Relaxed surfaces of ScCo2B2 (I4/mmm)

Miller indices refer to the conventional cell with roughly a = 3.4 Å, c = 8.3 Å. A slab's termination, or an adsorbate's site, needn't be the most stable one. Unless it was free, the lattice is the bulk crystal's, which may come from another functional.

A (001) slab (8 B, 8 Co and 4 Sc atoms), relaxed in RPBE:
20
Lattice="4.9475 0 0 0 4.9475 0 0 0 23.4281" pbc="T T F"
Sc 0 0 7.724
B 2.474 0 8.662
B 0 2.474 8.662
Co 1.263 1.263 9.59
Co 3.685 1.263 9.59
Co 1.263 3.685 9.59
Co 3.685 3.685 9.59
B 0 0 10.679
B 2.474 2.474 10.769
Sc 2.474 0 11.714
Sc 0 2.474 11.714
B 0 0 12.659
B 2.474 2.474 12.749
Co 1.211 1.211 13.838
Co 3.737 1.211 13.838
Co 1.211 3.737 13.838
Co 3.737 3.737 13.838
B 2.474 0 14.766
B 0 2.474 14.766
Sc 2.474 2.474 15.704

A (001) slab with H added as an adsorbate (16 B, 16 Co, 1 H and 8 Sc atoms), relaxed in RPBE with the first 22 atoms held:
41
Lattice="4.9475 4.9475 0 -4.9475 4.9475 0 0 0 23.4281" pbc="T T F"
Sc 0 0 6.474
Sc 0 4.948 6.474
B 0 2.474 7.412
B -2.474 4.948 7.412
B 2.474 4.948 7.412
B 0 7.421 7.412
Co -1.263 1.263 8.34
Co 1.263 1.263 8.34
Co -3.685 3.685 8.34
Co -1.263 3.685 8.34
Co 1.263 3.685 8.34
Co 3.685 3.685 8.34
Co -1.263 6.21 8.34
Co 1.263 6.21 8.34
B 0 0 9.429
B 0 4.948 9.429
B -2.474 2.474 9.519
B 2.474 2.474 9.519
Sc 0 2.474 10.464
Sc -2.474 4.948 10.464
Sc 2.474 4.948 10.464
Sc 0 7.421 10.464
B 0 0.007 11.419
B 0 4.941 11.419
B -2.458 2.474 11.515
B 2.458 2.474 11.515
Co -1.208 1.212 12.606
Co 1.208 1.212 12.607
Co -3.736 3.739 12.591
Co -1.208 3.736 12.606
Co 1.208 3.736 12.607
Co 3.736 3.739 12.591
Co -1.212 6.156 12.591
Co 1.212 6.156 12.591
B -2.474 4.947 13.524
B 2.474 4.948 13.523
B 0 7.421 13.499
B -0.001 2.474 13.667
Sc -2.434 2.474 14.459
Sc 2.437 2.474 14.458
H -0.005 2.474 14.96

A (001) slab with C added as an adsorbate (16 B, 1 C, 16 Co and 8 Sc atoms), relaxed in RPBE with the first 22 atoms held:
41
Lattice="4.9475 4.9475 0 -4.9475 4.9475 0 0 0 23.4281" pbc="T T F"
Sc 0 0 6.474
Sc 0 4.948 6.474
B 0 2.474 7.412
B -2.474 4.948 7.412
B 2.474 4.948 7.412
B 0 7.421 7.412
Co -1.263 1.263 8.34
Co 1.263 1.263 8.34
Co -3.685 3.685 8.34
Co -1.263 3.685 8.34
Co 1.263 3.685 8.34
Co 3.685 3.685 8.34
Co -1.263 6.21 8.34
Co 1.263 6.21 8.34
B 0 0 9.429
B 0 4.948 9.429
B -2.474 2.474 9.519
B 2.474 2.474 9.519
Sc 0 2.474 10.464
Sc -2.474 4.948 10.464
Sc 2.474 4.948 10.464
Sc 0 7.421 10.464
B 0 4.972 11.425
B 0 9.872 11.426
B -2.472 2.474 11.492
B 2.472 2.474 11.492
Co -1.221 3.737 12.541
Co 1.221 3.737 12.541
Co -3.727 6.159 12.541
Co 3.726 6.159 12.541
Co -3.721 3.724 12.608
Co 3.721 3.724 12.608
Co -1.226 6.172 12.608
Co 1.226 6.172 12.608
B 0 7.422 13.443
B -2.474 4.948 13.456
B 2.474 4.948 13.456
B 0 2.474 13.6
Sc -2.142 2.474 14.649
Sc 2.142 2.474 14.649
C 0 2.475 15.103

A (001) slab (16 B, 16 Co and 8 Sc atoms), relaxed in RPBE with the first 22 atoms held:
40
Lattice="4.9475 4.9475 0 -4.9475 4.9475 0 0 0 23.4281" pbc="T T F"
Sc 0 0 6.474
Sc 0 4.948 6.474
B 0 2.474 7.412
B -2.474 4.948 7.412
B 2.474 4.948 7.412
B 0 7.421 7.412
Co -1.263 1.263 8.34
Co 1.263 1.263 8.34
Co -3.685 3.685 8.34
Co -1.263 3.685 8.34
Co 1.263 3.685 8.34
Co 3.685 3.685 8.34
Co -1.263 6.21 8.34
Co 1.263 6.21 8.34
B 0 0 9.429
B 0 4.948 9.429
B -2.474 2.474 9.519
B 2.474 2.474 9.519
Sc 0 2.474 10.464
Sc -2.474 4.948 10.464
Sc 2.474 4.948 10.464
Sc 0 7.421 10.464
B 0 0 11.41
B 0 4.948 11.41
B -2.474 2.474 11.503
B 2.474 2.474 11.503
Co -1.21 1.21 12.59
Co 1.21 1.21 12.59
Co -3.737 3.737 12.59
Co -1.21 3.737 12.59
Co 1.21 3.737 12.59
Co 3.737 3.737 12.59
Co -1.21 6.158 12.59
Co 1.21 6.158 12.59
B 0 2.474 13.519
B -2.474 4.948 13.518
B 2.474 4.948 13.518
B 0 7.421 13.518
Sc -2.473 2.474 14.456
Sc 2.473 2.474 14.456
